Relaxed structures from a DFT study of PH3 adsorbed on bare CoSi2(111), ending in a Si-Co-Si trilayer

They can include metastable forms and reference structures, such as a clean host or a free molecule. Learned potentials proposed many of the starting structures, and made any amorphous part.

A slab (Co27H3PSi54), relaxed in rev-vdW-DF2 with the first 27 atoms held:
85
Lattice="11.3464 0 0 -5.6732 9.8263 0 0 0 25.195" pbc="T T F"
Si 0 0 5.039
Si 3.782 0 5.039
Si 7.564 0 5.039
Si -1.891 3.275 5.039
Si 1.891 3.275 5.039
Si 5.673 3.275 5.039
Si -3.782 6.551 5.039
Si 0 6.551 5.039
Si 3.782 6.551 5.039
Co 0 2.184 5.811
Co 3.782 2.184 5.811
Co 7.565 2.184 5.811
Co -1.891 5.459 5.811
Co 1.891 5.459 5.811
Co 5.673 5.459 5.811
Co -3.782 8.735 5.811
Co 0 8.735 5.811
Co 3.782 8.735 5.811
Si 1.891 1.091 6.583
Si 5.673 1.091 6.583
Si 9.455 1.091 6.583
Si 0 4.367 6.583
Si 3.782 4.367 6.583
Si 7.564 4.367 6.583
Si -1.891 7.642 6.583
Si 1.891 7.642 6.583
Si 5.673 7.642 6.583
Si 0.003 2.204 8.11
Si 3.786 2.183 8.096
Si 7.565 2.183 8.096
Si -1.887 5.458 8.093
Si 1.893 5.458 8.093
Si 5.676 5.455 8.096
Si -3.761 8.722 8.11
Si 0.003 8.731 8.093
Si 3.766 8.721 8.11
Co 1.897 1.09 8.905
Co 5.676 1.087 8.906
Co 9.456 1.091 8.905
Co 0.004 4.393 8.947
Co 3.783 4.366 8.906
Co 7.569 4.367 8.906
Co -1.863 7.626 8.947
Co 1.87 7.626 8.947
Co 5.677 7.638 8.905
Si -1.888 3.274 9.721
Si 1.895 3.273 9.722
Si 5.677 3.273 9.705
Si -3.778 6.548 9.722
Si 3.785 6.548 9.722
Si -5.67 9.824 9.709
Si -1.887 9.823 9.722
Si 1.894 9.824 9.721
Si 0.004 6.548 9.803
Si 1.899 1.089 11.218
Si 5.68 1.11 11.207
Si 9.461 1.088 11.217
Si 3.808 4.352 11.207
Si 7.551 4.352 11.207
Si 5.68 7.637 11.218
Si 0.007 4.391 11.266
Si -1.861 7.625 11.267
Si 1.873 7.624 11.266
Co -1.881 3.268 12.034
Co 1.891 3.268 12.035
Co 5.678 3.272 12.026
Co -3.778 6.554 12.036
Co 3.788 6.554 12.035
Co -5.668 9.823 12.02
Co -1.892 9.821 12.036
Co 1.902 9.821 12.034
Co 0.004 6.548 12.333
Si 0.002 2.162 12.711
Si 3.788 2.185 12.726
Si 7.564 2.183 12.725
Si -1.981 5.402 12.695
Si 1.986 5.404 12.695
Si 5.675 5.453 12.726
Si -3.797 8.743 12.713
Si 3.802 8.743 12.711
Si 0.005 8.841 12.694
P 0.001 6.551 14.501
H 0.001 5.302 15.192
H -1.081 7.176 15.189
H 1.083 7.176 15.191

A slab (Co27H3PSi54), relaxed in vdW-DF2 with the first 27 atoms held:
85
Lattice="11.6053 0 0 -5.8027 10.0505 0 0 0 25.77" pbc="T T F"
Si 0 0 5.154
Si 3.869 0 5.154
Si 7.737 0 5.154
Si -1.934 3.35 5.154
Si 1.934 3.35 5.154
Si 5.802 3.35 5.154
Si -3.869 6.7 5.154
Si 0 6.7 5.154
Si 3.869 6.7 5.154
Co 0 2.234 5.944
Co 3.869 2.234 5.944
Co 7.737 2.234 5.944
Co -1.934 5.584 5.944
Co 1.934 5.584 5.944
Co 5.802 5.584 5.944
Co -3.869 8.934 5.944
Co 0 8.934 5.944
Co 3.869 8.934 5.944
Si 1.934 1.116 6.733
Si 5.802 1.116 6.733
Si 9.671 1.116 6.733
Si 0 4.466 6.733
Si 3.869 4.466 6.733
Si 7.737 4.466 6.733
Si -1.934 7.817 6.733
Si 1.934 7.817 6.733
Si 5.802 7.817 6.733
Si 3.872 2.232 8.275
Si 7.74 2.231 8.275
Si 0.004 2.259 8.291
Si -1.931 5.581 8.271
Si 1.939 5.58 8.27
Si 5.806 5.581 8.275
Si -3.84 8.917 8.292
Si 0.004 8.932 8.271
Si 3.848 8.917 8.291
Co 1.938 1.113 9.109
Co 5.806 1.113 9.111
Co 9.676 1.113 9.109
Co 3.872 4.465 9.111
Co 7.742 4.465 9.111
Co 5.807 7.815 9.11
Co 0.005 4.499 9.164
Co -1.9 7.797 9.165
Co 1.909 7.796 9.164
Si 5.807 3.347 9.937
Si 3.871 0 9.953
Si 7.742 0 9.952
Si -1.932 3.345 9.953
Si 1.94 3.344 9.952
Si -3.867 6.698 9.953
Si 3.877 6.698 9.952
Si -5.798 10.048 9.951
Si 0.005 6.697 10.068
Si 1.945 1.112 11.482
Si 5.812 1.137 11.467
Si 9.679 1.112 11.482
Si 3.9 4.449 11.468
Si 7.724 4.448 11.467
Si 0.009 4.506 11.548
Si -1.887 7.789 11.549
Si 1.904 7.789 11.548
Si 5.811 7.809 11.482
Co -1.92 3.343 12.309
Co 1.935 3.343 12.31
Co 5.81 3.345 12.302
Co -3.86 6.703 12.31
Co 3.874 6.703 12.31
Co -5.795 10.046 12.308
Co -1.933 10.041 12.31
Co 1.947 10.041 12.309
Co 0.006 6.696 12.713
Si 0.003 2.204 13.025
Si 3.873 2.233 13.037
Si 7.74 2.231 13.037
Si -2.046 5.513 13.013
Si 2.052 5.515 13.012
Si 5.805 5.58 13.037
Si -3.889 8.945 13.026
Si 3.895 8.946 13.025
Si 0.005 9.065 13.013
P 0.003 6.698 14.945
H 0.003 5.457 15.631
H -1.072 7.319 15.63
H 1.077 7.319 15.632

A slab (Co27H3PSi54), relaxed in RPBE with the first 27 atoms held:
85
Lattice="11.4353 0 0 -5.7177 9.9033 0 0 0 25.3925" pbc="T T F"
Si 0 0 5.079
Si 3.812 0 5.079
Si 7.624 0 5.079
Si -1.905 3.301 5.079
Si 1.905 3.301 5.079
Si 5.717 3.301 5.079
Si -3.812 6.602 5.079
Si 0 6.602 5.079
Si 3.812 6.602 5.079
Co 0 2.201 5.856
Co 3.812 2.201 5.856
Co 7.624 2.201 5.856
Co -1.906 5.502 5.856
Co 1.905 5.502 5.856
Co 5.717 5.502 5.856
Co -3.812 8.803 5.856
Co 0 8.803 5.856
Co 3.812 8.803 5.856
Si 1.905 1.1 6.635
Si 5.717 1.1 6.635
Si 9.529 1.1 6.635
Si 0 4.401 6.635
Si 3.812 4.401 6.635
Si 7.624 4.401 6.635
Si -1.906 7.702 6.635
Si 1.905 7.702 6.635
Si 5.717 7.702 6.635
Si 0.003 2.223 8.175
Si 3.817 2.201 8.16
Si 7.623 2.201 8.16
Si -1.903 5.501 8.155
Si 1.908 5.5 8.155
Si 5.72 5.497 8.16
Si -3.789 8.789 8.175
Si 0.002 8.8 8.155
Si 3.794 8.789 8.175
Co 1.913 1.1 8.973
Co 5.721 1.096 8.974
Co 9.529 1.1 8.972
Co 0.004 4.43 9.018
Co 3.813 4.401 8.974
Co 7.629 4.401 8.974
Co -1.875 7.685 9.018
Co 1.883 7.684 9.017
Co 5.721 7.696 8.973
Si -1.903 3.3 9.789
Si 1.91 3.299 9.79
Si 5.721 3.299 9.774
Si -3.807 6.599 9.79
Si 3.815 6.599 9.79
Si -5.714 9.901 9.77
Si -1.901 9.9 9.79
Si 1.908 9.901 9.789
Si 0.004 6.599 9.88
Si 1.916 1.098 11.303
Si 5.724 1.119 11.292
Si 9.533 1.098 11.302
Si 3.838 4.386 11.293
Si 7.611 4.386 11.292
Si 5.724 7.694 11.303
Si 0.006 4.428 11.355
Si -1.873 7.683 11.355
Si 1.885 7.683 11.355
Co -1.897 3.296 12.12
Co 1.907 3.296 12.121
Co 5.723 3.298 12.111
Co -3.806 6.604 12.122
Co 3.816 6.604 12.121
Co -5.713 9.9 12.095
Co -1.905 9.897 12.122
Co 1.914 9.898 12.12
Co 0.004 6.599 12.458
Si 0.002 2.177 12.772
Si 3.818 2.201 12.793
Si 7.624 2.2 12.792
Si -1.991 5.447 12.772
Si 1.996 5.449 12.772
Si 5.72 5.496 12.793
Si -3.828 8.812 12.773
Si 3.833 8.812 12.771
Si 0.004 8.903 12.772
P 0.002 6.601 14.644
H 0.002 5.357 15.34
H -1.076 7.224 15.339
H 1.079 7.224 15.34
